Relaxed structures: Mg0.1875Zn0.8125O/Mg0.375Zn0.625O on GaN(0001)

Each layer is strained to the substrate's lattice, and an alloy is one quasirandom cell.

A superlattice of the two layers (Mg14O48Zn34), relaxed in r2SCAN:
96
Lattice="6.364 0 0 -3.182 5.5114 0 0 0 31.608" pbc="T T T"
O 0 3.653 0.634
O 1.589 0.929 0.658
O 4.776 0.929 0.659
O 3.183 3.655 0.659
Mg 0.001 1.829 1.31
Mg 3.183 1.82 1.303
Zn -1.582 4.594 1.309
Zn 1.583 4.594 1.308
O 0.001 1.838 3.263
O 3.183 1.857 3.257
O -1.602 4.589 3.282
O 1.603 4.589 3.281
Zn 1.601 0.924 3.946
Zn 4.764 0.923 3.946
Zn 0.001 3.679 3.944
Mg 3.183 3.674 3.946
O 1.594 0.921 5.916
O 4.771 0.921 5.916
O 0.001 3.676 5.916
O 3.182 3.675 5.9
Zn 0 1.839 6.595
Zn 3.183 1.845 6.602
Zn -1.595 4.592 6.594
Zn 1.596 4.592 6.594
O 0 1.837 8.565
O 3.182 1.838 8.571
O -1.591 4.593 8.562
O 1.592 4.593 8.563
Zn 1.59 0.915 9.249
Zn 4.774 0.915 9.249
Zn 0 3.678 9.246
Zn 3.182 3.679 9.25
O 1.589 0.928 11.217
O 4.775 0.928 11.217
O 0 3.655 11.214
O 3.182 3.654 11.219
Mg 0 1.825 11.869
Mg 3.182 1.818 11.863
Zn -1.588 4.597 11.874
Zn 1.589 4.597 11.873
O 0 1.837 13.827
O 3.182 1.856 13.818
O -1.602 4.587 13.848
O 1.602 4.587 13.847
Zn 1.604 0.921 14.511
Zn 4.76 0.921 14.511
Zn 0 3.679 14.514
Mg 3.181 3.672 14.509
O 1.582 0.923 16.48
O 4.78 0.922 16.481
O -0.001 3.657 16.491
O 3.18 3.673 16.464
Mg -0.001 1.828 17.142
Zn 3.181 1.834 17.154
Zn -1.592 4.594 17.151
Zn 1.59 4.594 17.156
O -0.004 1.849 19.097
O 3.179 1.835 19.124
O -1.586 4.589 19.123
O 1.574 4.586 19.129
Zn 1.574 0.919 19.795
Zn 4.784 0.921 19.797
Mg -0.01 3.666 19.778
Zn 3.181 3.68 19.793
O 0.011 3.678 21.73
O 1.586 0.919 21.764
O 4.774 0.905 21.766
O 3.169 3.682 21.763
Zn 3.187 1.841 22.428
Zn -0.009 1.854 22.436
Zn -1.581 4.577 22.423
Mg 1.58 4.587 22.415
O -0.001 1.823 24.403
O 3.184 1.837 24.395
O -1.6 4.595 24.391
O 1.605 4.599 24.365
Mg 1.602 0.918 25.019
Mg 4.762 0.913 25.027
Zn 0.009 3.681 25.045
Mg 3.179 3.668 25.024
O 1.578 0.929 26.974
O 4.788 0.927 26.98
O 0.002 3.66 27.017
O 3.182 3.674 26.977
Mg 0.001 1.828 27.667
Zn 3.182 1.829 27.659
Zn -1.593 4.605 27.66
Zn 1.595 4.604 27.668
O 3.182 1.838 29.628
O 0.001 1.862 29.618
O -1.582 4.593 29.628
O 1.581 4.593 29.633
Zn 1.578 0.92 30.301
Zn 4.787 0.921 30.301
Mg -0.001 3.685 30.29
Zn 3.183 3.687 30.297

A superlattice of the two layers (Mg12O48Zn36), relaxed in r2SCAN:
96
Lattice="6.364 0 0 -3.182 5.5114 0 0 0 31.608" pbc="T T T"
O 1.608 4.588 0.64
O -0.001 1.841 0.657
O 3.183 1.854 0.658
O -1.602 4.588 0.66
Zn 1.598 0.918 1.326
Zn 4.766 0.91 1.327
Zn 0.008 3.69 1.323
Mg 3.18 3.679 1.327
O 1.592 0.921 3.292
O 4.77 0.92 3.293
O 0 3.677 3.291
O 3.181 3.673 3.277
Zn -0.001 1.839 3.966
Zn 3.181 1.844 3.979
Zn -1.596 4.591 3.966
Zn 1.595 4.591 3.967
O 0 1.837 5.933
O 3.181 1.838 5.942
O -1.593 4.592 5.93
O 1.592 4.592 5.931
Zn 1.589 0.914 6.614
Zn 4.774 0.914 6.614
Zn -0.001 3.678 6.609
Zn 3.182 3.679 6.618
O 1.59 0.926 8.58
O 4.775 0.926 8.58
O 0 3.656 8.576
O 3.182 3.653 8.584
Mg 0 1.824 9.226
Mg 3.183 1.817 9.227
Zn -1.588 4.596 9.239
Zn 1.589 4.596 9.238
O 0.001 1.836 11.181
O 3.183 1.854 11.181
O -1.602 4.586 11.21
O 1.604 4.587 11.21
Zn 1.6 0.922 11.866
Zn 4.766 0.922 11.868
Zn 0.001 3.675 11.869
Mg 3.182 3.67 11.871
O 1.594 0.919 13.834
O 4.772 0.917 13.837
O 0.001 3.674 13.843
O 3.181 3.673 13.824
Zn 0.001 1.831 14.512
Zn 3.183 1.841 14.519
Zn -1.598 4.593 14.513
Zn 1.599 4.592 14.52
O -0.002 1.847 16.479
O 3.181 1.836 16.485
O -1.584 4.587 16.482
O 1.576 4.584 16.492
Mg -0.009 3.669 17.14
Zn 1.582 0.913 17.152
Zn 4.78 0.916 17.153
Zn 3.183 3.68 17.152
O 1.588 0.917 19.124
O 4.774 0.905 19.125
O 0.01 3.678 19.094
O 3.171 3.68 19.125
Zn 3.188 1.84 19.793
Zn -0.008 1.851 19.797
Zn -1.582 4.577 19.792
Mg 1.582 4.586 19.775
O 1.609 4.599 21.726
O 0.001 1.821 21.766
O 3.185 1.837 21.761
O -1.599 4.594 21.758
Mg 1.604 0.917 22.387
Mg 4.764 0.912 22.393
Zn 0.013 3.681 22.404
Mg 3.18 3.667 22.392
O 1.579 0.925 24.342
O 4.786 0.923 24.346
O 3.18 3.674 24.346
O 0.003 3.659 24.378
Mg 0.001 1.826 25.029
Zn 3.182 1.828 25.029
Zn -1.593 4.601 25.031
Zn 1.593 4.602 25.045
O 3.18 1.84 26.993
O -0.004 1.858 26.976
O -1.585 4.592 26.996
O 1.574 4.59 27.01
Zn 1.575 0.923 27.661
Zn 4.783 0.927 27.666
Mg -0.011 3.673 27.661
Zn 3.182 3.682 27.666
O 1.588 0.924 29.625
O 4.773 0.915 29.63
O 0.012 3.69 29.611
O 3.168 3.689 29.636
Zn 3.186 1.844 30.3
Zn -0.007 1.856 30.301
Zn -1.584 4.59 30.301
Mg 1.583 4.603 30.295
